Relaxed structures: monolayer GaTe on Mg(0001)

The learned potential PET-MAD placed the sheet on the contact. DFT then relaxed the sheet and the contact's outer planes.

The sheet on a slab of the contact (Ga14Mg48Te14), relaxed in r2SCAN+rVV10:
76
Lattice="-2.0319 10.5582 0 -8.1277 -7.0388 0 0 0 30.1381" pbc="T T F"
Mg -5.418 -4.692 6.912
Mg -7.45 -2.346 6.912
Mg -4.402 -1.76 6.912
Mg -1.355 -1.173 6.912
Mg -6.434 0.587 6.912
Mg -3.386 1.173 6.912
Mg -0.339 1.76 6.912
Mg -8.466 2.933 6.912
Mg -5.418 3.519 6.912
Mg -2.371 4.106 6.912
Mg -4.402 6.452 6.912
Mg -1.355 7.039 6.912
Mg -7.112 -4.106 9.545
Mg -4.064 -3.519 9.545
Mg -6.096 -1.173 9.545
Mg -3.048 -0.587 9.545
Mg 0 0 9.545
Mg -8.128 1.173 9.545
Mg -5.08 1.76 9.545
Mg -2.032 2.346 9.545
Mg -7.112 4.106 9.545
Mg -4.064 4.692 9.545
Mg -1.016 5.279 9.545
Mg -3.048 7.625 9.545
Mg -5.418 -4.692 12.186
Mg -7.45 -2.346 12.186
Mg -4.402 -1.76 12.186
Mg -1.355 -1.173 12.186
Mg -6.434 0.587 12.186
Mg -3.386 1.173 12.186
Mg -0.339 1.76 12.186
Mg -8.466 2.933 12.186
Mg -5.418 3.519 12.186
Mg -2.371 4.106 12.186
Mg -4.402 6.452 12.186
Mg -1.355 7.039 12.186
Mg -7.11 -4.104 14.813
Mg -4.063 -3.519 14.796
Mg -6.097 -1.177 14.805
Mg -3.051 -0.581 14.814
Mg -5.077 1.758 14.807
Mg -2.034 2.35 14.788
Mg -4.062 4.691 14.781
Mg -1.021 5.274 14.809
Mg -8.128 -7.03 14.92
Mg -8.128 1.165 14.924
Mg -7.101 4.105 14.868
Mg -3.056 7.625 14.87
Te -8.12 -6.453 18.308
Te -6.089 -2.923 18.313
Te -8.119 0.61 18.309
Te -4.059 0.6 18.313
Te -6.098 4.121 18.31
Te -2.019 4.119 18.313
Te -4.042 7.64 18.31
Ga -6.093 -5.269 19.595
Ga -8.116 -1.742 19.589
Ga -4.052 -1.749 19.587
Ga -6.091 1.777 19.594
Ga -2.022 1.767 19.586
Ga -4.056 5.294 19.584
Ga -2.019 8.81 19.605
Ga -6.095 -5.269 22.025
Ga -4.051 -1.751 22.018
Ga -8.118 -1.736 22.02
Ga -6.088 1.774 22.024
Ga -2.018 1.769 22.017
Ga -4.059 5.291 22.015
Ga -2.02 8.81 22.035
Te -8.123 -6.439 23.293
Te -6.088 -2.918 23.277
Te -8.115 0.601 23.295
Te -4.053 0.598 23.276
Te -6.089 4.121 23.282
Te -2.023 4.119 23.271
Te -4.056 7.633 23.284

The sheet on a slab of the contact (Ga14Mg60Te14), relaxed in r2SCAN+rVV10:
88
Lattice="-2.0319 10.5582 0 -8.1277 -7.0388 0 0 0 32.7681" pbc="T T F"
Mg -7.112 -4.106 6.889
Mg -4.064 -3.519 6.889
Mg -6.096 -1.173 6.889
Mg -3.048 -0.587 6.889
Mg 0 0 6.889
Mg -8.128 1.173 6.889
Mg -5.08 1.76 6.889
Mg -2.032 2.346 6.889
Mg -7.112 4.106 6.889
Mg -4.064 4.692 6.889
Mg -1.016 5.279 6.889
Mg -3.048 7.625 6.889
Mg -5.418 -4.692 9.544
Mg -7.45 -2.346 9.544
Mg -4.402 -1.76 9.544
Mg -1.355 -1.173 9.544
Mg -6.434 0.587 9.544
Mg -3.386 1.173 9.544
Mg -0.339 1.76 9.544
Mg -8.466 2.933 9.544
Mg -5.418 3.519 9.544
Mg -2.371 4.106 9.544
Mg -4.402 6.452 9.544
Mg -1.355 7.039 9.544
Mg -7.112 -4.106 12.171
Mg -4.064 -3.519 12.171
Mg -6.096 -1.173 12.171
Mg -3.048 -0.587 12.171
Mg 0 0 12.171
Mg -8.128 1.173 12.171
Mg -5.08 1.76 12.171
Mg -2.032 2.346 12.171
Mg -7.112 4.106 12.171
Mg -4.064 4.692 12.171
Mg -1.016 5.279 12.171
Mg -3.048 7.625 12.171
Mg -5.418 -4.692 14.803
Mg -7.45 -2.346 14.803
Mg -4.402 -1.76 14.803
Mg -1.355 -1.173 14.803
Mg -6.434 0.587 14.803
Mg -3.386 1.173 14.803
Mg -0.339 1.76 14.803
Mg -8.466 2.933 14.803
Mg -5.418 3.519 14.803
Mg -2.371 4.106 14.803
Mg -4.402 6.452 14.803
Mg -1.355 7.039 14.803
Mg -7.112 -4.107 17.445
Mg -6.094 -1.173 17.447
Mg -5.079 1.758 17.43
Mg -7.112 4.105 17.444
Mg -8.126 -7.036 17.468
Mg -4.067 -3.515 17.473
Mg -3.05 -0.583 17.451
Mg -8.119 1.172 17.506
Mg -2.035 2.342 17.451
Mg -4.071 4.689 17.518
Mg -1.015 5.271 17.551
Mg -3.048 7.631 17.587
Te -7.068 -6.04 20.988
Te -5.034 -2.518 20.988
Te -7.076 1.007 20.985
Te -2.999 0.999 20.988
Te -5.021 4.526 20.985
Te -0.972 4.534 20.984
Te -3.003 8.032 20.985
Ga -7.069 -1.34 22.263
Ga -3.001 -1.35 22.262
Ga -9.104 2.174 22.268
Ga -5.034 2.178 22.255
Ga -0.969 2.18 22.259
Ga -7.063 5.693 22.26
Ga -2.998 5.696 22.277
Ga -7.065 -1.342 24.693
Ga -2.997 -1.348 24.692
Ga -9.107 2.172 24.697
Ga -5.037 2.176 24.685
Ga -0.97 2.185 24.689
Ga -7.063 5.69 24.69
Ga -2.999 5.696 24.705
Te -7.068 -6.034 25.949
Te -5.033 -2.519 25.949
Te -3.003 1.004 25.943
Te -7.066 1.004 25.951
Te -5.034 4.517 25.955
Te -0.965 4.524 25.961
Te -3.005 8.041 25.968
